Relaxed structures from a DFT study of a free-standing (-111) film of 5 cation layers cut from monoclinic (P21/c) ZrO2; with 1 HF taken up on each face per 44 Å² cell

They can include metastable forms, forms that only their symmetry keeps from distorting, and reference structures, such as a clean host or a free molecule. Many lattices were held, and may come from another functional. Learned potentials proposed many of the starting structures, and made any amorphous part.

A film (2 F, 2 H, 40 O and 20 Zr atoms), relaxed in r2SCAN+rVV10:
64
Lattice="6.7597 0 0 3.2553 6.5656 0 0 0 30.7" pbc="T T F"
H 8.212 4.973 6.987
F 5.702 6.059 7.531
O 8.465 4.379 7.701
O 5.524 3.456 8.319
O 0.079 0.041 8.471
O 3.365 2.252 8.589
Zr 3.648 4.455 8.725
Zr 5.385 1.471 9.045
Zr 2.083 0.768 9.121
Zr 7.041 4.439 9.343
O 7.363 6.465 9.452
O 7.379 2.25 9.705
O 5.106 5.329 10.002
O 2.391 4.377 10.262
O 5.171 1.98 10.965
O 2.357 1.107 11.314
O 6.922 4.236 11.515
Zr 7.161 2.035 11.85
O 3.41 6.545 11.922
Zr 5.402 5.645 12.12
Zr 8.889 4.993 12.254
O 4.091 4.099 12.496
Zr 3.861 2.051 12.552
O 7.372 6.408 12.851
O 1.89 2.966 13.061
O 5.842 2.116 13.442
O 5.17 6.165 14.104
O 9.121 5.291 14.475
O 3.64 1.848 14.697
Zr 7.143 6.206 15.012
O 6.921 4.159 15.077
Zr 2.131 3.274 15.272
Zr 5.624 2.602 15.427
O 7.593 1.717 15.622
Zr 3.868 6.236 15.688
O 4.114 4.027 16.003
O 5.394 0.586 16.224
O 5.84 6.277 16.595
O 1.912 3.759 17.257
O 5.864 2.91 17.638
O 3.637 6.034 17.849
Zr 3.893 3.825 18.147
O 3.663 1.777 18.205
Zr 5.624 0.884 18.446
Zr 2.353 0.23 18.58
Zr 7.352 3.842 18.849
O 7.599 5.897 18.778
O 0.832 1.64 19.185
O 5.397 4.768 19.386
O 2.582 3.897 19.734
O 5.363 1.5 20.438
O 2.648 0.547 20.698
O 7.135 3.627 20.995
O 3.647 5.977 21.249
Zr 0.713 1.437 21.356
Zr 5.672 5.108 21.58
Zr 2.369 4.406 21.655
Zr 4.107 1.421 21.975
O 4.389 3.624 22.111
O 7.675 5.836 22.23
O 2.23 2.42 22.38
O 6.049 1.499 22.999
F 5.309 6.38 23.171
H 6.302 0.905 23.713

A film (2 F, 2 H, 40 O and 20 Zr atoms), relaxed in r2SCAN+rVV10:
64
Lattice="6.7597 0 0 3.2553 6.5656 0 0 0 31.5" pbc="T T F"
F 3.984 4.88 7.013
H 8.275 4.519 7.184
O 8.404 4.328 8.116
O 5.61 3.534 8.697
O 0.236 0.333 8.793
Zr 3.678 4.562 8.899
O 3.955 0.052 9.211
O 3.371 2.493 9.158
Zr 5.402 1.606 9.366
Zr 2.053 0.981 9.605
Zr 7.073 4.59 9.727
O 7.392 2.425 10.207
O 5.154 5.503 10.281
O 9.041 4.839 10.563
O 5.162 1.821 11.339
O 2.363 1.156 11.7
O 6.885 4.339 11.91
Zr 7.126 2.112 12.262
O 0.189 0.083 12.482
Zr 5.378 5.705 12.508
O 4.047 4.135 12.65
Zr 8.882 5.065 12.58
Zr 3.86 2.114 12.937
O 7.373 6.473 13.266
O 1.89 3.042 13.424
O 5.787 2.358 13.808
O 5.195 6.004 14.521
O 9.126 5.283 14.887
O 3.633 1.871 15.065
Zr 7.148 6.209 15.404
Zr 2.134 3.288 15.661
O 6.951 4.187 15.665
O 7.568 1.7 15.835
Zr 5.625 2.599 15.838
Zr 3.867 6.244 16.096
O 4.126 4.015 16.435
O 5.393 0.603 16.613
O 5.819 6.448 16.979
O 1.971 3.529 17.692
O 5.868 2.845 18.076
O 3.642 5.98 18.234
Zr 3.898 3.772 18.563
O 3.711 1.752 18.849
Zr 5.637 0.822 18.92
Zr 2.38 0.182 18.992
O 7.57 5.803 19.019
Zr 7.392 3.775 19.238
O 0.873 1.548 19.59
O 5.395 4.73 19.8
O 2.597 4.065 20.161
O 5.477 1.05 20.936
O 2.604 0.384 21.219
O 7.126 3.462 21.293
Zr 0.686 1.297 21.773
Zr 5.706 4.907 21.895
Zr 2.357 4.281 22.134
O 4.388 3.395 22.343
O 3.804 5.836 22.288
Zr 4.08 1.326 22.6
O 7.524 5.554 22.707
O 2.149 2.353 22.802
O 6.115 1.559 23.384
H 6.242 1.368 24.316
F 3.776 1.009 24.487

A film (2 F, 2 H, 40 O and 20 Zr atoms), relaxed in r2SCAN+rVV10:
64
Lattice="6.7597 0 0 3.2553 6.5656 0 0 0 31.1" pbc="T T F"
H 8.205 5.015 6.993
F 5.675 6.109 7.524
O 8.458 4.418 7.705
O 5.519 3.498 8.325
O 0.068 0.085 8.479
O 3.357 2.298 8.603
Zr 3.641 4.498 8.729
Zr 5.378 1.513 9.049
Zr 2.075 0.808 9.124
Zr 7.036 4.48 9.351
O 7.351 6.506 9.441
O 7.375 2.29 9.715
O 5.098 5.371 10.006
O 2.379 4.429 10.265
O 5.168 2 10.973
O 2.353 1.141 11.324
O 6.916 4.277 11.522
Zr 7.155 2.073 11.857
O 0.152 0.022 11.957
Zr 5.396 5.683 12.132
Zr 8.887 5.026 12.262
O 4.078 4.131 12.473
Zr 3.859 2.089 12.561
O 7.372 6.44 12.872
O 1.883 3.001 13.07
O 5.832 2.195 13.446
O 5.174 6.133 14.128
O 9.121 5.298 14.493
O 3.639 1.872 14.701
Zr 7.14 6.226 15.029
O 6.933 4.189 15.186
Zr 2.137 3.289 15.279
Zr 5.629 2.605 15.447
O 7.581 1.725 15.566
Zr 3.863 6.256 15.718
O 4.126 4.034 16.037
O 5.39 0.602 16.235
O 5.825 6.391 16.608
O 1.959 3.624 17.297
O 5.864 2.879 17.686
O 3.64 6.009 17.865
Zr 3.896 3.807 18.174
O 3.695 1.779 18.414
Zr 5.633 0.855 18.532
Zr 2.376 0.21 18.614
O 7.57 5.842 18.68
Zr 7.386 3.807 18.854
O 0.871 1.587 19.2
O 5.39 4.754 19.42
O 2.599 4.067 19.778
O 5.466 1.116 20.545
O 2.6 0.423 20.831
O 7.124 3.5 20.914
Zr 0.681 1.338 21.384
Zr 5.702 4.942 21.51
Zr 2.353 4.314 21.748
O 3.793 5.874 21.876
O 4.385 3.439 21.985
Zr 4.077 1.363 22.219
O 7.521 5.596 22.318
O 2.145 2.385 22.419
O 6.113 1.585 22.997
H 6.241 1.398 23.93
F 3.774 1.044 24.107
